Relaxed point defects in Ca3SnHfO7 (Cc)

Each is one defect in a periodic cell, named by the atoms that it adds and removes. Nearby atoms may have rearranged, and its site needn't be the most stable one. Unless it was free, the lattice is the bulk crystal's, which may come from another functional.

One interstitial H atom (Ca24HHf8O56Sn8, charge +1), loosely relaxed in r2SCAN:
97
Lattice="-0.0504 0 11.4823 -9.8357 -2.7925 -5.7151 -0.0252 -11.17 5.7412" pbc="T T T"
Sn -7.861 -4.175 -2.903
Ca -9.838 -6.932 -2.604
O -7.464 -2.507 -1.735
O -8.286 -5.294 -1.192
Ca -6.09 -4.213 -0.376
Ca -3.788 -1.445 -0.397
O -9.826 -7.541 -0.227
Sn -7.859 -6.981 -0.033
O -5.896 -6.439 0.206
O -3.943 -3.684 0.16
Ca -9.839 -9.85 0.277
Ca -9.796 -4.24 0.299
O -7.466 -3.08 1.143
O -7.443 -8.637 1.161
O -8.321 -11.433 1.689
O -8.333 -5.866 1.682
O -1.614 -3.058 1.693
Ca -3.816 -4.388 2.382
Ca -6.121 -12.5 2.543
Ca -6.122 -6.959 2.522
Ca -3.782 -9.69 2.555
O -9.854 -9.212 2.64
O -0.023 -0.815 2.624
O -9.839 -3.63 2.671
Sn -7.878 -9.75 2.848
Hf -1.953 -6.981 2.833
Sn -7.879 -4.192 2.845
Hf -1.936 -1.394 2.87
O -3.945 -7.409 3.015
Ca -9.827 -12.447 3.145
O -5.907 -10.264 3.073
Ca -9.857 -6.912 3.144
O -5.923 -4.713 3.066
O -4.006 -2.181 3.305
O -7.465 -8.1 4.037
O -2.311 -5.271 3.955
O -7.476 -2.509 4.023
O -2.414 -10.914 4.051
H -4.042 -2.816 4.076
O -8.327 -10.886 4.558
O -1.627 -8.104 4.564
O -8.324 -5.307 4.559
O -1.517 -2.482 4.564
Ca -6.111 -9.824 5.403
Ca -3.825 -7.018 5.372
Ca -6.129 -4.214 5.385
O -9.867 -13.115 5.491
O -0.031 -10.33 5.522
O -9.857 -7.523 5.531
Ca -3.795 -1.27 5.617
Sn -7.897 -12.575 5.711
Hf -2.042 -9.783 5.73
Sn -7.885 -6.984 5.722
Hf -1.981 -4.17 5.667
O -3.959 -3.583 5.72
O -5.922 -12.08 5.932
O -3.987 -9.23 5.925
O -5.928 -6.437 5.95
Ca -9.859 -9.826 6.016
Ca -9.831 -4.266 6.009
O -7.455 -8.649 6.904
O -2.435 -5.821 6.853
O -7.523 -3.079 6.878
O -2.544 -11.446 6.962
O -8.317 -11.469 7.439
O -1.623 -8.655 7.442
O -8.365 -5.855 7.433
O -1.636 -3.06 7.412
Ca -3.819 -4.122 8.212
Ca -6.147 -12.555 8.259
Ca -3.827 -9.692 8.285
Ca -6.121 -6.918 8.267
O -9.847 -9.225 8.387
Sn -7.881 -9.773 8.59
Hf -2.034 -6.95 8.556
Hf -1.996 -1.379 8.586
O -3.979 -1.883 8.707
O -5.925 -10.338 8.82
O -3.987 -7.457 8.809
O -5.935 -4.668 8.777
Ca -9.866 -12.496 8.908
O -2.378 -5.256 9.702
O -2.509 -10.949 9.804
O -7.451 -8.113 9.775
O -8.369 -10.894 10.299
O -1.632 -8.074 10.291
O -1.619 -2.484 10.31
Ca -6.146 -9.806 11.146
Ca -3.842 -7.042 11.139
Hf -2.015 -9.743 11.442
Hf -2.019 -4.179 11.42
Sn -7.935 -12.569 11.464
O -5.977 -12.04 11.711
O -3.995 -9.286 11.687
O -2.39 -5.867 12.588
O -2.347 -11.37 12.681
O -1.612 -8.646 13.168

One interstitial H atom (Ca24HHf8O56Sn8, charge -1), loosely relaxed in r2SCAN:
97
Lattice="-0.0504 0 11.4823 -9.8357 -2.7925 -5.7151 -0.0252 -11.17 5.7412" pbc="T T T"
O -9.813 -3.613 -3.087
Sn -7.849 -4.165 -2.881
Ca -9.838 -6.888 -2.558
O -7.36 -2.488 -1.728
O -8.319 -5.285 -1.162
Ca -6.063 -4.212 -0.35
O -9.846 -7.525 -0.192
Ca -3.782 -1.521 -0.209
Sn -7.877 -6.97 -0.009
O -5.902 -6.461 0.209
Ca -9.86 -9.832 0.295
Ca -9.853 -4.206 0.341
O -3.949 -3.75 0.323
O -7.435 -8.635 1.17
O -7.482 -3.069 1.158
O -8.344 -11.409 1.686
O -8.322 -5.876 1.72
O -1.586 -3.068 1.708
Ca -5.899 -12.515 2.501
Ca -3.843 -9.654 2.539
Ca -6.129 -6.893 2.542
Ca -3.804 -4.119 2.597
O -9.853 -9.171 2.659
Hf -1.985 -6.966 2.834
Sn -7.888 -9.74 2.864
Sn -7.925 -4.172 2.868
Hf -1.98 -1.376 2.85
O -3.974 -7.408 3.039
Ca -9.836 -12.485 3.139
O -5.938 -10.265 3.101
O -5.943 -4.658 3.091
O -3.954 -1.856 3.059
O -2.438 -10.891 3.99
O -2.354 -5.297 4.011
O -7.538 -2.496 4.025
O -7.447 -8.079 4.051
O -8.312 -10.844 4.588
O -1.628 -8.088 4.569
O -8.322 -5.296 4.596
O -1.594 -2.509 4.558
Ca -6.119 -9.807 5.41
Ca -3.819 -7.011 5.386
Ca -6.13 -4.202 5.402
Ca -3.794 -1.351 5.441
O -9.796 -13.075 5.46
O -0.029 -10.32 5.51
O -9.863 -7.531 5.536
Sn -7.856 -12.553 5.708
Hf -2.033 -9.779 5.695
Sn -7.897 -6.977 5.74
Hf -2.019 -4.169 5.719
O -3.985 -9.24 5.938
O -3.985 -3.651 5.9
O -5.912 -12.032 6.006
Ca -9.866 -9.821 6.037
O -5.926 -6.445 5.965
O -2.376 -11.438 6.88
O -7.477 -8.65 6.915
O -2.402 -5.875 6.869
O -7.474 -3.06 6.905
O -1.619 -8.656 7.432
O -8.35 -11.455 7.452
O -8.353 -5.867 7.456
O -1.706 -3.107 7.467
Ca -3.857 -4.29 8.245
Ca -6.144 -12.518 8.325
Ca -3.827 -9.721 8.274
Ca -6.137 -6.976 8.281
O -9.876 -9.197 8.407
O -0.072 -0.911 8.445
Hf -2.259 -1.389 8.524
Sn -7.921 -9.769 8.608
Hf -2.004 -6.978 8.587
O -5.948 -10.268 8.832
O -3.978 -7.481 8.817
O -5.969 -4.767 8.826
Ca -9.898 -12.57 8.89
Ca -0.078 -4.029 8.903
O -4.014 -2.279 9.142
O -2.365 -10.843 9.703
O -7.502 -8.099 9.789
O -2.413 -5.316 9.765
O -8.383 -10.873 10.318
O -1.597 -8.076 10.308
O -1.629 -2.505 10.328
Ca -6.14 -9.819 11.161
Ca -3.823 -7.051 11.162
Hf -1.971 -9.793 11.447
Sn -7.949 -12.562 11.485
Hf -2.041 -4.184 11.453
O -5.997 -12.069 11.603
O -3.958 -9.337 11.662
Ca -0.057 -1.462 11.722
O -2.028 -11.551 12.432
O -2.356 -5.907 12.595
O -1.646 -8.682 13.197
H -4.002 -11.745 13.386
